Relaxed structures: SrTi0.75Ge0.25O3/AgTaO3 on SrTi0.75Ge0.25O3(001)

Each layer is strained to the substrate's lattice, and an alloy is one ordered cell. In a superlattice, the layers' middles were held while the interfaces relaxed.

Bulk AgTaO3, strained in its (001) plane, started from a⁻a⁻c⁺ tilts (AgTaO3), relaxed in r2SCAN:
{"group": "Pnma", "cell": {"a": 5.487, "b": 7.926, "c": 5.487}, "sites": [["Ag", "4c", 0.0089, 0.75, 0.5006], ["O", "4c", 0.0091, 0.25, 0.0429], ["O", "8d", 0.2062, 0.0217, 0.7059], ["Ta", "4a", 0, 0, 0]]}

Bulk AgTaO3, strained in its (001) plane, started from a⁻a⁻c⁻ tilts (AgTaO3), relaxed in r2SCAN:
{"group": "C2/c", "cell": {"a": 9.562, "b": 5.487, "c": 5.487, "beta": 124.03}, "sites": [["Ag", "4e", 0, 0.247, 0.25], ["O", "4e", 0, 0.2048, 0.75], ["O", "8f", 0.2275, 0.457, 0.2709], ["Ta", "4c", 0.25, 0.25, 0]]}

A superlattice of the two layers (11 Ag, 3 Ge, 72 O, 13 Sr, 11 Ta and 10 Ti atoms), relaxed in r2SCAN:
120
Lattice="5.487 0 0 0 5.487 0 0 0.3748 47.0263" pbc="T T T"
Ti 2.716 2.779 0.041
Ta 0 0.018 0.092
O 3.945 1.191 0.057
O 4.271 3.917 0.055
Ag 2.759 0.065 1.919
Ag 0.007 2.781 1.913
O 2.518 2.758 1.971
O 0.245 5.491 2.014
O 4.366 1.68 3.777
O 3.869 4.432 3.778
Ta 2.749 2.828 3.928
Ta 0.007 0.08 4.007
O 1.61 1.199 4.135
O 1.128 3.94 4.137
Ag 2.75 0.106 5.939
O 2.988 2.84 5.941
Ag 5.461 2.842 5.938
O 5.227 0.097 5.953
O 1.136 1.743 7.746
O 1.608 4.486 7.746
Ta 0 0.136 7.924
Ta 2.744 2.879 7.924
O 3.879 1.272 8.102
O 4.351 4.016 8.102
O 0.248 0.17 9.905
Ag 2.727 0.17 9.905
Ag 0.017 2.913 9.905
O 2.496 2.913 9.905
O 4.351 1.811 11.708
O 3.879 4.554 11.708
Ta 0 0.204 11.886
Ta 2.744 2.947 11.886
O 1.608 1.34 12.064
O 1.136 4.084 12.064
Ag 2.76 0.238 13.867
O 5.239 0.238 13.867
O 2.991 2.981 13.867
Ag 5.47 2.981 13.867
O 1.611 4.629 15.648
O 1.133 1.886 15.698
Ta 0.009 0.271 15.838
Ta 2.756 3.02 15.848
O 3.875 1.408 16.037
O 4.364 4.146 16
O 0.226 0.256 17.821
Ag 2.734 0.296 17.814
Ag 0.036 3.058 17.833
O 2.515 3.132 17.822
O 4.381 1.981 19.626
Ta 0.009 0.33 19.802
Ta 2.757 3.066 19.815
O 3.848 4.756 19.752
O 1.659 1.459 19.903
O 1.161 4.249 20.049
O 5.355 0.468 21.756
O 2.928 3.052 21.764
Sr 2.744 0.312 21.935
Ag 0.013 3.072 21.973
Ti 0.007 0.316 23.749
O 1.38 1.735 23.74
O 1.376 4.501 23.679
Ti 2.771 3.05 23.787
O 4.085 4.51 23.824
O 4.079 1.715 23.889
O 0.07 0.34 25.692
Sr 2.747 0.347 25.724
Sr 0.007 3.09 25.686
O 2.673 3.144 25.737
Ti 0.011 0.358 27.623
O 1.402 1.751 27.645
O 4.1 1.771 27.583
Ge 2.742 3.108 27.632
O 4.082 4.469 27.611
O 1.381 4.449 27.673
Sr 2.749 0.371 29.546
O 2.765 3.103 29.526
Sr 5.484 3.11 29.542
O 5.468 0.379 29.554
Ti 0 0.374 31.497
O 4.038 1.671 31.496
O 1.297 1.823 31.498
Ti 2.743 3.118 31.497
O 4.19 4.412 31.495
O 1.449 4.565 31.498
O 5.486 0.374 33.445
Sr 2.743 0.374 33.456
Sr 0 3.118 33.456
O 2.744 3.118 33.476
Ti 0 0.374 35.379
O 1.417 1.745 35.378
O 4.116 1.791 35.38
Ge 2.743 3.118 35.379
O 1.371 4.444 35.379
O 4.07 4.491 35.38
O 0.001 0.375 37.313
Sr 2.744 0.374 37.302
Sr 0 3.118 37.302
O 2.743 3.118 37.282
O 1.309 1.814 39.239
O 1.44 4.557 39.24
Ti 0 0.374 39.254
O 4.053 1.686 39.276
Ti 2.734 3.118 39.261
O 4.179 4.428 39.276
O 0.053 0.376 41.202
Sr 2.738 0.376 41.207
Sr 0 3.121 41.206
O 2.69 3.118 41.235
Ti 5.474 0.382 43.124
O 4.119 1.788 43.07
Ge 2.748 3.126 43.144
O 4.079 4.493 43.067
O 1.411 1.752 43.183
O 1.378 4.456 43.183
Sr 2.741 0.406 45.019
O 2.864 3.108 45.029
Sr 5.484 3.145 45.019
O 5.369 5.845 45.076
O 1.25 1.857 46.842
O 1.507 4.588 46.839
